Relaxed structures: P63/mmc Ru(0001) on I4/mcm TiSb2(110)

13 cells of Ru(0001) on 3 of TiSb2(110), with [2-750] along [1-10]; the film is strained by +2.9% and −3.0% in the plane and +0.3% along its normal. The learned potential PET-MAD placed the film on the substrate, for up to three pairs of terminations. DFT then relaxed up to 6 Å on each side of the interface, with the rest of the substrate held and the rest of the film rigid, and the same atoms of each slab alone.

The interface (Ru78Sb36Ti18), relaxed in r2SCAN+rVV10:
132
Lattice="-8.0527 4.9327 0 -0.5059 -9.8653 0 0 0 38.4" pbc="T T F"
Sb -1.234 -9.417 6.744
Sb -3.818 -7.833 6.746
Sb -3.749 -4.485 6.744
Sb -6.334 -2.901 6.746
Sb -0.797 -2.901 6.746
Sb -6.265 0.448 6.744
Sb -6.537 -6.156 8.036
Sb -1 -6.156 8.036
Sb -3.515 -1.223 8.036
Ti -3.776 -6.167 9.122
Ti -7.805 -3.7 9.121
Ti -2.268 -3.7 9.121
Ti -6.291 -1.235 9.122
Ti -0.754 -1.235 9.122
Ti -4.784 1.233 9.121
Sb -2.518 -8.631 9.963
Sb -5.034 -3.699 9.963
Sb -7.549 1.234 9.963
Sb -2.231 -5.417 11.45
Sb -7.838 -1.982 11.45
Sb -2.301 -1.982 11.45
Sb -4.747 -0.484 11.45
Sb -4.816 2.95 11.45
Sb -7.263 4.449 11.45
Sb -5.035 -3.7 12.884
Sb -7.55 1.233 12.884
Sb -2.013 1.233 12.884
Ti -3.777 -6.166 13.81
Ti -7.803 -3.7 13.81
Ti -2.266 -3.7 13.81
Ti -6.293 -1.233 13.81
Ti -0.755 -1.233 13.81
Ti -4.782 1.233 13.81
Sb -6.544 -6.16 14.768
Sb -1.011 -6.162 14.761
Sb -3.522 -1.239 14.771
Sb -3.761 -7.855 16.147
Sb -3.802 -4.453 16.134
Sb -6.304 -2.936 16.096
Sb -0.724 -2.945 16.145
Sb -6.275 0.476 16.101
Sb -0.767 0.463 16.158
Sb -1.013 -6.136 17.722
Sb -3.501 -1.247 17.745
Sb -6.544 -6.157 17.839
Ti -6.281 -1.23 18.523
Ti -7.912 -3.714 18.632
Ti -4.666 1.275 18.607
Ti -3.778 -6.03 18.658
Ti -2.244 -3.703 18.686
Ti -0.759 -1.343 18.689
Sb -2.518 -8.578 19.146
Sb -5.16 -3.564 19.07
Sb -7.397 1.094 19.081
Ru -3.965 -7.019 21.067
Ru -6.476 -6.192 21.092
Ru -1.981 -5.104 21.067
Ru -7.011 -3.576 21.12
Ru -2.496 -2.424 21.051
Ru -4.99 -1.626 21.117
Ru -7.517 -0.887 21.095
Ru -0.44 -0.463 21.083
Ru -5.501 1.007 21.107
Ru -1.351 -7.648 21.23
Ru -3.067 0.135 21.192
Ru -4.421 -4.36 21.288
Ru -8.103 1.878 21.298
Ru -2.979 -8.166 23.241
Ru -5.997 -4.756 23.231
Ru -1.533 -3.626 23.234
Ru -6.492 -2.055 23.214
Ru -1.956 -0.953 23.23
Ru -7.019 0.572 23.24
Ru -4.989 2.483 23.191
Ru -7.47 3.317 23.238
Ru -0.94 -6.202 23.289
Ru -3.438 -5.552 23.262
Ru -8.484 -3.944 23.267
Ru -3.972 -2.794 23.255
Ru -4.509 -0.175 23.256
Ru -4.001 -6.995 25.346
Ru -4.489 -4.331 25.347
Ru -6.995 -3.557 25.349
Ru -8.025 1.757 25.339
Ru -1.471 -7.731 25.355
Ru -1.977 -5.08 25.379
Ru -2.479 -2.418 25.35
Ru -5.001 -1.665 25.361
Ru -7.506 -0.912 25.36
Ru -0.469 -0.527 25.357
Ru -2.987 0.217 25.351
Ru -5.501 1 25.351
Ru -5.996 3.644 25.367
Ru -0.457 -8.912 27.501
Ru -2.973 -8.153 27.501
Ru -0.959 -6.256 27.501
Ru -3.476 -5.497 27.501
Ru -5.993 -4.738 27.501
Ru -1.462 -3.6 27.501
Ru -3.979 -2.841 27.501
Ru -6.495 -2.082 27.501
Ru -1.965 -0.944 27.501
Ru -4.481 -0.185 27.501
Ru -6.998 0.574 27.501
Ru -4.984 2.471 27.501
Ru -7.501 3.23 27.501
Ru -1.472 -7.753 29.651
Ru -3.989 -6.994 29.651
Ru -1.975 -5.097 29.651
Ru -4.491 -4.338 29.651
Ru -7.008 -3.579 29.651
Ru -2.477 -2.441 29.651
Ru -4.994 -1.682 29.651
Ru -7.511 -0.923 29.651
Ru -0.463 -0.544 29.651
Ru -2.98 0.215 29.651
Ru -5.497 0.974 29.651
Ru -8.013 1.733 29.651
Ru -5.999 3.63 29.651
Ru -0.46 -8.93 31.71
Ru -2.977 -8.171 31.71
Ru -0.963 -6.274 31.71
Ru -3.48 -5.516 31.71
Ru -5.996 -4.757 31.71
Ru -1.466 -3.618 31.71
Ru -3.982 -2.859 31.71
Ru -6.499 -2.1 31.71
Ru -1.968 -0.962 31.71
Ru -4.485 -0.203 31.71
Ru -7.002 0.555 31.71
Ru -4.988 2.453 31.71
Ru -7.504 3.212 31.71

The strained slab of P63/mmc Ru(0001) alone (Ru78), relaxed in r2SCAN+rVV10:
78
Lattice="-8.0527 4.9327 0 -0.5059 -9.8653 0 0 0 24" pbc="T T F"
Ru -1.471 -7.715 6.745
Ru -3.987 -6.956 6.745
Ru -1.973 -5.059 6.745
Ru -4.49 -4.3 6.745
Ru -7.006 -3.541 6.745
Ru -2.476 -2.403 6.745
Ru -4.992 -1.644 6.745
Ru -7.509 -0.885 6.745
Ru -0.462 -0.506 6.745
Ru -2.978 0.253 6.745
Ru -5.495 1.012 6.745
Ru -8.012 1.771 6.745
Ru -5.998 3.668 6.745
Ru -0.458 -8.894 8.785
Ru -2.974 -8.135 8.785
Ru -0.96 -6.238 8.785
Ru -3.477 -5.479 8.785
Ru -5.994 -4.72 8.785
Ru -1.463 -3.582 8.785
Ru -3.979 -2.823 8.785
Ru -6.496 -2.064 8.785
Ru -1.966 -0.926 8.785
Ru -4.482 -0.167 8.785
Ru -6.999 0.592 8.785
Ru -4.985 2.49 8.785
Ru -7.502 3.248 8.785
Ru -1.469 -7.721 10.913
Ru -3.986 -6.962 10.913
Ru -1.972 -5.065 10.913
Ru -4.488 -4.306 10.913
Ru -7.005 -3.547 10.913
Ru -2.474 -2.409 10.913
Ru -4.991 -1.65 10.913
Ru -7.508 -0.892 10.913
Ru -0.461 -0.512 10.913
Ru -2.977 0.247 10.913
Ru -5.494 1.006 10.913
Ru -8.011 1.765 10.913
Ru -5.997 3.662 10.913
Ru -2.966 -8.136 13.06
Ru -0.952 -6.239 13.06
Ru -3.468 -5.48 13.06
Ru -5.985 -4.722 13.06
Ru -8.502 -3.963 13.06
Ru -1.454 -3.583 13.06
Ru -3.971 -2.824 13.06
Ru -6.488 -2.066 13.06
Ru -1.957 -0.927 13.06
Ru -4.474 -0.168 13.06
Ru -6.99 0.591 13.06
Ru -4.976 2.488 13.06
Ru -7.493 3.247 13.06
Ru -1.464 -7.737 15.21
Ru -3.981 -6.978 15.21
Ru -1.967 -5.081 15.21
Ru -4.484 -4.322 15.21
Ru -7 -3.563 15.21
Ru -2.47 -2.425 15.21
Ru -4.986 -1.666 15.21
Ru -7.503 -0.907 15.21
Ru -0.456 -0.527 15.21
Ru -2.972 0.232 15.21
Ru -5.489 0.99 15.21
Ru -8.006 1.749 15.21
Ru -5.992 3.647 15.21
Ru -2.969 -8.155 17.268
Ru -0.955 -6.258 17.268
Ru -3.472 -5.499 17.268
Ru -5.989 -4.74 17.268
Ru -8.505 -3.981 17.268
Ru -1.458 -3.602 17.268
Ru -3.975 -2.843 17.268
Ru -6.491 -2.084 17.268
Ru -1.961 -0.946 17.268
Ru -4.478 -0.187 17.268
Ru -6.994 0.572 17.268
Ru -4.98 2.469 17.268
Ru -7.497 3.228 17.268

The interface (Ru78Sb36Ti18), relaxed in r2SCAN+rVV10:
132
Lattice="-8.0527 4.9327 0 -0.5059 -9.8653 0 0 0 40.32" pbc="T T F"
Sb -5.04 -3.703 7.426
Sb -7.556 1.229 7.426
Sb -2.019 1.229 7.426
Ti -3.776 -6.165 8.454
Ti -7.806 -3.697 8.457
Ti -2.269 -3.697 8.457
Ti -6.292 -1.232 8.454
Ti -0.755 -1.232 8.454
Ti -4.785 1.236 8.457
Sb -6.544 -6.16 8.956
Sb -1.007 -6.16 8.956
Sb -3.523 -1.227 8.956
Sb -1.305 -9.37 10.725
Sb -3.731 -7.883 10.724
Sb -3.821 -4.437 10.725
Sb -6.247 -2.951 10.724
Sb -0.71 -2.95 10.724
Sb -6.336 0.496 10.725
Sb -6.544 -6.163 12.104
Sb -1.008 -6.163 12.104
Sb -3.523 -1.231 12.104
Ti -3.777 -6.166 13.047
Ti -7.803 -3.7 13.047
Ti -2.266 -3.7 13.047
Ti -6.293 -1.233 13.047
Ti -0.755 -1.233 13.047
Ti -4.782 1.233 13.047
Sb -5.035 -3.7 13.973
Sb -7.55 1.233 13.973
Sb -2.013 1.233 13.973
Sb -2.24 -5.406 15.401
Sb -7.833 -1.966 15.412
Sb -2.292 -1.971 15.429
Sb -4.727 -0.476 15.428
Sb -4.816 2.936 15.394
Sb -7.267 4.436 15.394
Sb -5.041 -3.626 16.841
Sb -7.552 1.193 16.876
Sb -1.993 1.196 16.901
Ti -3.816 -6.117 17.722
Ti -7.787 -3.707 17.705
Ti -0.741 -1.301 17.744
Ti -6.244 -1.183 17.744
Ti -2.329 -3.711 17.764
Ti -4.71 1.251 17.773
Sb -6.023 3.677 18.599
Sb -1.109 -6.228 18.743
Sb -3.402 -1.162 19.092
Sb -4.011 -4.385 20.135
Sb -6.548 -2.625 20.09
Sb -6.135 0.612 20.118
Sb -3.57 -7.49 20.169
Sb -0.959 -3.346 20.155
Sb -0.266 -0.049 20.161
Ru -2.033 -6.575 22.308
Ru -4.617 -5.88 22.295
Ru -7.126 -5.09 22.331
Ru -2.546 -3.905 22.315
Ru -5.103 -3.164 22.315
Ru -3.114 -1.265 22.277
Ru -8.104 0.238 22.348
Ru -7.642 -2.406 22.422
Ru -0.552 -1.977 22.354
Ru -5.593 -0.504 22.414
Ru -1.111 0.664 22.446
Ru -3.607 1.349 22.431
Ru -6.089 2.162 22.369
Ru -3.568 -6.984 24.407
Ru -6.094 -6.227 24.428
Ru -1.564 -5.097 24.399
Ru -4.081 -4.355 24.416
Ru -6.598 -3.596 24.42
Ru -2.077 -2.421 24.403
Ru -4.57 -1.698 24.417
Ru -0.039 -0.515 24.438
Ru -7.611 1.738 24.41
Ru -1.08 -7.725 24.475
Ru -7.102 -0.931 24.452
Ru -2.595 0.166 24.456
Ru -5.11 0.97 24.451
Ru -4.599 -5.837 26.545
Ru -2.577 -3.934 26.536
Ru -5.093 -3.178 26.542
Ru -0.574 -2.038 26.539
Ru -8.118 0.242 26.549
Ru -3.587 1.378 26.548
Ru -2.08 -6.578 26.568
Ru -7.108 -5.074 26.562
Ru -7.613 -2.423 26.553
Ru -3.093 -1.29 26.563
Ru -5.597 -0.533 26.554
Ru -1.076 0.619 26.562
Ru -6.11 2.146 26.551
Ru -1.06 -7.776 28.697
Ru -3.577 -7.017 28.697
Ru -6.094 -6.258 28.697
Ru -1.563 -5.12 28.697
Ru -4.08 -4.361 28.697
Ru -6.596 -3.602 28.697
Ru -2.066 -2.463 28.697
Ru -4.582 -1.705 28.697
Ru -7.099 -0.946 28.697
Ru -0.052 -0.566 28.697
Ru -2.568 0.193 28.697
Ru -5.085 0.951 28.697
Ru -7.602 1.71 28.697
Ru -2.076 -6.617 30.848
Ru -4.592 -5.858 30.848
Ru -7.109 -5.099 30.848
Ru -2.578 -3.961 30.848
Ru -5.095 -3.202 30.848
Ru -7.612 -2.443 30.848
Ru -0.564 -2.064 30.848
Ru -3.081 -1.305 30.848
Ru -5.598 -0.546 30.848
Ru -8.114 0.213 30.848
Ru -1.067 0.592 30.848
Ru -3.584 1.351 30.848
Ru -6.101 2.11 30.848
Ru -1.064 -7.794 32.906
Ru -3.581 -7.035 32.906
Ru -6.097 -6.276 32.906
Ru -1.567 -5.138 32.906
Ru -4.084 -4.379 32.906
Ru -6.6 -3.62 32.906
Ru -2.07 -2.482 32.906
Ru -4.586 -1.723 32.906
Ru -7.103 -0.964 32.906
Ru -0.056 -0.585 32.906
Ru -2.572 0.174 32.906
Ru -5.089 0.933 32.906
Ru -7.606 1.692 32.906
